Relaxed structures: Pm-3m MgAu(110) on P63/m Nb3Te4(10-10)

8 cells of MgAu(110) on 3 of Nb3Te4(10-10), with [1-1-1] along [0001]; the film is strained by +1.2% and −2.9% in the plane and +0.6% along its normal. The learned potential PET-MAD placed the film on the substrate, for up to three pairs of terminations. DFT then relaxed up to 6 Å on each side of the interface, with the rest of the substrate held and the rest of the film rigid, and the same atoms of each slab alone.

The interface (40 Au, 40 Mg, 36 Nb and 48 Te atoms), relaxed in r2SCAN+rVV10:
164
Lattice="-10.9446 0 0 -3.6482 -10.7519 0 0 0 43.2" pbc="T T F"
Te -11.854 -8.761 7.349
Te -8.206 -8.761 7.349
Te -4.557 -8.761 7.349
Te -10.031 -5.461 7.665
Te -6.383 -5.461 7.665
Te -2.735 -5.461 7.665
Te -10.032 -1.452 7.853
Te -6.384 -1.452 7.853
Te -2.735 -1.452 7.853
Nb -11.856 -3.443 8.585
Nb -8.208 -3.443 8.585
Nb -4.559 -3.443 8.585
Nb -13.68 -9.395 9.317
Nb -10.032 -9.395 9.317
Nb -6.384 -9.395 9.317
Nb -11.857 -6.931 9.43
Nb -8.209 -6.931 9.43
Nb -4.561 -6.931 9.43
Nb -10.034 -2.319 10.545
Nb -6.386 -2.319 10.545
Nb -2.738 -2.319 10.545
Te -8.207 -0.108 10.985
Te -4.559 -0.108 10.985
Te -0.911 -0.108 10.985
Te -11.859 -4.38 11.143
Te -8.211 -4.38 11.143
Te -4.563 -4.38 11.143
Te -10.032 -7.598 11.431
Te -6.383 -7.598 11.431
Te -2.735 -7.598 11.431
Nb -13.681 -10.085 13.13
Nb -10.033 -10.085 13.13
Nb -6.384 -10.085 13.13
Te -10.033 -2.099 13.471
Te -6.384 -2.099 13.471
Te -2.736 -2.099 13.471
Te -11.857 -8.653 14.674
Te -8.208 -8.653 14.674
Te -4.56 -8.653 14.674
Nb -8.208 -0.667 15.015
Nb -4.56 -0.667 15.015
Nb -0.912 -0.667 15.015
Te -11.857 -3.217 16.609
Te -8.208 -3.217 16.609
Te -4.56 -3.217 16.609
Te -10.033 -6.494 17.211
Te -6.384 -6.494 17.211
Te -2.736 -6.494 17.211
Te -10.033 0 17.176
Te -6.384 0 17.176
Te -2.736 0 17.176
Nb -11.857 -8.547 17.679
Nb -8.208 -8.547 17.679
Nb -4.56 -8.547 17.679
Nb -10.033 -3.838 18.622
Nb -6.384 -3.838 18.622
Nb -2.736 -3.838 18.622
Nb -8.208 -1.538 18.834
Nb -4.56 -1.538 18.834
Nb -0.912 -1.538 18.834
Nb -10.024 -7.586 19.786
Nb -6.391 -7.58 19.766
Nb -2.732 -7.585 19.78
Te -4.561 -9.626 20.249
Te -11.85 -9.623 20.264
Te -8.207 -9.63 20.254
Te -11.84 -5.382 20.312
Te -8.225 -5.373 20.284
Te -4.559 -5.377 20.264
Te -10.031 -2.146 20.845
Te -6.386 -2.134 20.838
Te -2.739 -2.146 20.843
Nb -6.399 -4.683 22.435
Nb -9.992 -4.688 22.525
Nb -2.766 -4.707 22.455
Te -6.378 -7.512 22.712
Te -2.749 -7.54 22.795
Te -9.986 -7.49 22.883
Te -11.88 -3.262 23.983
Te -8.171 -3.16 23.976
Te -4.571 -3.231 23.972
Nb -8.085 -5.963 24.224
Nb -4.592 -6.016 24.153
Nb -11.92 -6.079 24.25
Au -6.213 -7.001 26.34
Mg -7.025 -9.705 26.403
Mg -10.542 -4.483 26.449
Mg -12.507 -9.818 26.458
Au -2.426 -4.809 26.537
Mg -7.165 -1.799 26.496
Mg -1.696 -1.843 26.463
Mg -3.467 -7.325 26.573
Mg -5.115 -4.407 26.629
Au -4.314 -9.97 26.715
Au -9.783 -9.942 26.736
Mg -9.001 -7.274 26.659
Au -11.66 -7.225 26.707
Au -7.844 -4.562 26.714
Au -4.418 -1.597 26.672
Au -9.896 -1.643 26.773
Au -11.659 -3.192 28.739
Mg -5.259 -8.484 28.827
Au -6.203 -3.136 28.817
Mg -3.424 -3.148 28.836
Au -2.527 -0.43 28.807
Au -7.953 -8.557 28.882
Au -13.442 -8.546 28.898
Mg -10.71 -8.55 28.942
Mg -7.068 -5.881 28.908
Mg -12.558 -5.84 28.924
Au -9.832 -5.834 28.928
Au -4.344 -5.843 28.929
Mg -8.924 -3.163 28.892
Au -8.008 -0.461 28.883
Mg -10.761 -0.462 28.988
Mg -5.26 -0.481 28.963
Mg -12.559 -9.882 31.193
Au -9.823 -9.882 31.193
Mg -7.087 -9.882 31.193
Au -4.351 -9.882 31.193
Au -11.648 -7.194 31.193
Mg -8.911 -7.194 31.193
Au -6.175 -7.194 31.193
Mg -3.439 -7.194 31.193
Mg -10.735 -4.506 31.193
Au -7.999 -4.506 31.193
Mg -5.263 -4.506 31.193
Au -2.527 -4.506 31.193
Au -9.823 -1.818 31.193
Mg -7.087 -1.818 31.193
Au -4.351 -1.818 31.193
Mg -1.615 -1.818 31.193
Au -13.474 -8.538 33.5
Mg -10.739 -8.539 33.491
Au -8.002 -8.538 33.5
Mg -5.267 -8.539 33.491
Mg -12.563 -5.851 33.491
Mg -7.091 -5.851 33.491
Au -9.826 -5.85 33.5
Au -4.354 -5.85 33.5
Au -11.65 -3.162 33.5
Mg -8.915 -3.163 33.491
Au -6.178 -3.162 33.5
Mg -3.443 -3.163 33.491
Mg -10.739 -0.475 33.491
Au -8.002 -0.474 33.5
Mg -5.267 -0.475 33.491
Au -2.53 -0.474 33.5
Au -9.831 -9.887 35.693
Au -4.359 -9.887 35.693
Au -11.655 -7.199 35.693
Au -6.183 -7.199 35.693
Au -8.007 -4.511 35.693
Au -2.535 -4.511 35.693
Au -9.831 -1.823 35.693
Au -4.359 -1.823 35.693
Mg -12.568 -9.886 35.886
Mg -7.096 -9.886 35.886
Mg -8.92 -7.198 35.886
Mg -3.448 -7.198 35.886
Mg -10.744 -4.511 35.886
Mg -5.272 -4.511 35.886
Mg -7.096 -1.823 35.886
Mg -1.624 -1.823 35.886

The strained slab of Pm-3m MgAu(110) alone (40 Au and 40 Mg atoms), relaxed in r2SCAN+rVV10:
80
Lattice="-10.9446 0 0 -3.6482 -10.7519 0 0 0 23.04" pbc="T T F"
Mg -12.499 -9.862 6.843
Mg -7.026 -9.861 6.842
Mg -8.941 -7.252 6.842
Mg -3.47 -7.253 6.841
Mg -10.675 -4.487 6.842
Mg -5.201 -4.485 6.843
Mg -7.117 -1.876 6.842
Mg -1.646 -1.877 6.842
Au -9.768 -9.957 7.062
Au -4.295 -9.965 7.06
Au -11.671 -7.156 7.062
Au -6.201 -7.15 7.06
Au -7.945 -4.583 7.062
Au -2.47 -4.588 7.06
Au -9.847 -1.78 7.062
Au -4.376 -1.774 7.059
Au -13.454 -8.554 9.22
Mg -10.718 -8.556 9.234
Au -7.982 -8.558 9.22
Mg -5.245 -8.556 9.232
Au -9.805 -5.87 9.21
Au -4.333 -5.869 9.212
Au -11.63 -3.178 9.22
Mg -8.893 -3.18 9.234
Au -6.157 -3.183 9.22
Mg -3.421 -3.18 9.232
Au -7.981 -0.493 9.209
Au -2.508 -0.492 9.213
Mg -12.541 -5.866 9.289
Mg -7.069 -5.869 9.29
Mg -10.716 -0.491 9.29
Mg -5.245 -0.493 9.289
Mg -12.537 -9.899 11.531
Au -9.801 -9.899 11.531
Mg -7.065 -9.899 11.531
Au -4.329 -9.899 11.531
Au -11.625 -7.21 11.531
Mg -8.889 -7.21 11.531
Au -6.153 -7.21 11.531
Mg -3.416 -7.21 11.531
Mg -10.713 -4.522 11.531
Au -7.977 -4.522 11.531
Mg -5.24 -4.522 11.531
Au -2.504 -4.522 11.531
Au -9.801 -1.835 11.531
Mg -7.065 -1.835 11.531
Au -4.329 -1.835 11.531
Mg -1.592 -1.835 11.531
Au -13.452 -8.555 13.838
Mg -10.717 -8.556 13.829
Au -7.979 -8.555 13.838
Mg -5.244 -8.556 13.829
Mg -12.541 -5.867 13.829
Au -9.804 -5.867 13.838
Mg -7.068 -5.867 13.829
Au -4.331 -5.867 13.838
Au -11.628 -3.179 13.838
Mg -8.893 -3.179 13.829
Au -6.155 -3.179 13.838
Mg -3.42 -3.179 13.829
Mg -10.717 -0.491 13.829
Au -7.98 -0.491 13.838
Mg -5.244 -0.491 13.829
Au -2.507 -0.491 13.838
Au -9.809 -9.904 16.032
Au -4.337 -9.904 16.032
Au -11.633 -7.216 16.032
Au -6.161 -7.216 16.032
Au -7.985 -4.528 16.032
Au -2.512 -4.528 16.032
Au -9.809 -1.84 16.032
Au -4.337 -1.84 16.032
Mg -12.546 -9.903 16.224
Mg -7.073 -9.903 16.224
Mg -8.897 -7.215 16.224
Mg -3.425 -7.215 16.224
Mg -10.721 -4.527 16.224
Mg -5.249 -4.527 16.224
Mg -7.073 -1.839 16.224
Mg -1.601 -1.839 16.224

The interface (40 Au, 40 Mg, 36 Nb and 48 Te atoms), relaxed in r2SCAN+rVV10:
164
Lattice="-10.9446 0 0 -3.6482 -10.7519 0 0 0 43.2" pbc="T T F"
Te -10.031 -7.513 7.393
Te -6.383 -7.513 7.393
Te -2.734 -7.513 7.393
Nb -10.032 -4.837 7.389
Nb -6.384 -4.837 7.389
Nb -2.736 -4.837 7.389
Te -11.858 -3.182 8.654
Te -8.21 -3.182 8.654
Te -4.562 -3.182 8.654
Nb -11.854 -6.046 9.027
Nb -8.206 -6.046 9.027
Nb -4.558 -6.046 9.027
Te -11.858 -8.616 10.656
Te -8.21 -8.616 10.656
Te -4.562 -8.616 10.656
Te -10.031 -5.38 11.218
Te -6.383 -5.38 11.218
Te -2.735 -5.38 11.218
Te -10.032 -1.142 11.233
Te -6.384 -1.142 11.233
Te -2.736 -1.142 11.233
Nb -11.858 -3.181 11.717
Nb -8.21 -3.181 11.717
Nb -4.562 -3.181 11.717
Nb -13.681 -9.214 12.664
Nb -10.033 -9.214 12.664
Nb -6.384 -9.214 12.664
Nb -11.857 -6.914 12.877
Nb -8.208 -6.914 12.877
Nb -4.56 -6.914 12.877
Nb -10.033 -2.205 13.819
Nb -6.384 -2.205 13.819
Nb -2.736 -2.205 13.819
Te -11.857 -4.258 14.288
Te -8.208 -4.258 14.288
Te -4.56 -4.258 14.288
Te -8.208 0 14.322
Te -4.56 0 14.322
Te -0.912 0 14.322
Te -10.033 -7.535 14.889
Te -6.384 -7.535 14.889
Te -2.736 -7.535 14.889
Nb -13.681 -10.085 16.484
Nb -10.033 -10.085 16.484
Nb -6.384 -10.085 16.484
Te -10.033 -2.099 16.825
Te -6.384 -2.099 16.825
Te -2.736 -2.099 16.825
Te -11.857 -8.653 18.027
Te -8.208 -8.653 18.027
Te -4.56 -8.653 18.027
Nb -8.208 -0.667 18.369
Nb -4.56 -0.667 18.369
Nb -0.912 -0.667 18.369
Te -8.224 -3.255 19.983
Te -11.859 -3.222 19.995
Te -4.552 -3.241 19.971
Te -13.692 -10.713 20.509
Te -10.033 -10.714 20.511
Te -6.38 -10.701 20.515
Te -10.038 -6.435 20.509
Te -6.384 -6.449 20.513
Te -2.741 -6.43 20.5
Nb -11.859 -8.472 20.986
Nb -8.214 -8.482 21.016
Nb -4.56 -8.488 20.999
Nb -10.056 -3.877 22.008
Nb -6.378 -3.89 21.97
Nb -2.731 -3.866 21.997
Nb -8.238 -1.495 22.112
Nb -4.533 -1.484 22.108
Nb -0.92 -1.486 22.157
Nb -2.751 -7.511 23.04
Nb -10.07 -7.487 23.06
Nb -6.352 -7.477 23.078
Te -11.868 -9.56 23.567
Te -4.553 -9.544 23.638
Te -8.224 -9.49 23.67
Te -8.215 -5.359 23.729
Te -11.89 -5.396 23.829
Te -4.547 -5.36 23.763
Te -6.385 -2.087 24.026
Te -10.012 -2.069 24.118
Te -2.767 -2.072 24.116
Mg -6.268 -9.216 26.243
Mg -7.955 -6.539 26.349
Mg -11.731 -9.26 26.423
Au -5.277 -6.661 26.427
Mg -2.489 -6.53 26.39
Mg -9.862 -3.964 26.411
Mg -4.408 -3.89 26.413
Au -10.656 -6.7 26.537
Mg -0.728 -1.141 26.494
Au -8.986 -9.193 26.623
Au -3.505 -9.162 26.584
Mg -6.2 -1.107 26.637
Au -1.63 -3.862 26.746
Au -7.151 -3.804 26.765
Au -8.942 -1.175 26.798
Au -3.473 -1.128 26.762
Au -5.353 -10.498 28.707
Au -3.455 -5.217 28.709
Au -10.832 -10.514 28.836
Au -12.586 -7.872 28.765
Au -7.139 -7.914 28.753
Mg -4.395 -7.851 28.81
Mg -11.644 -5.255 28.836
Mg -6.168 -5.265 28.806
Au -8.916 -5.235 28.756
Au -5.242 -2.569 28.799
Au -10.748 -2.547 28.774
Mg -8.083 -10.562 28.872
Mg -13.581 -10.539 28.86
Mg -9.858 -7.878 28.854
Mg -8.014 -2.515 28.932
Mg -2.531 -2.509 28.903
Mg -11.688 -9.239 31.125
Au -8.952 -9.239 31.125
Mg -6.216 -9.239 31.125
Au -3.48 -9.239 31.125
Au -10.776 -6.551 31.125
Mg -8.04 -6.551 31.125
Au -5.304 -6.551 31.125
Mg -2.568 -6.551 31.125
Mg -9.864 -3.863 31.125
Au -7.128 -3.863 31.125
Mg -4.392 -3.863 31.125
Au -1.656 -3.863 31.125
Au -8.952 -1.175 31.125
Mg -6.216 -1.175 31.125
Au -3.48 -1.175 31.125
Mg -0.744 -1.175 31.125
Mg -13.516 -10.584 33.423
Au -10.779 -10.583 33.433
Mg -8.044 -10.584 33.423
Au -5.306 -10.583 33.433
Au -12.603 -7.895 33.433
Mg -9.868 -7.896 33.423
Au -7.131 -7.895 33.433
Mg -4.396 -7.896 33.423
Mg -11.692 -5.208 33.423
Au -8.955 -5.207 33.433
Mg -6.22 -5.208 33.423
Au -3.482 -5.207 33.433
Au -10.779 -2.519 33.433
Mg -8.044 -2.52 33.423
Au -5.306 -2.519 33.433
Mg -2.571 -2.52 33.423
Au -8.96 -9.244 35.626
Au -3.488 -9.244 35.626
Au -10.784 -6.556 35.626
Au -5.312 -6.556 35.626
Au -7.136 -3.868 35.626
Au -1.664 -3.868 35.626
Au -8.96 -1.18 35.626
Au -3.488 -1.18 35.626
Mg -11.697 -9.244 35.818
Mg -6.224 -9.244 35.818
Mg -8.049 -6.556 35.818
Mg -2.576 -6.556 35.818
Mg -9.873 -3.868 35.818
Mg -4.4 -3.868 35.818
Mg -6.224 -1.18 35.818
Mg -0.752 -1.18 35.818
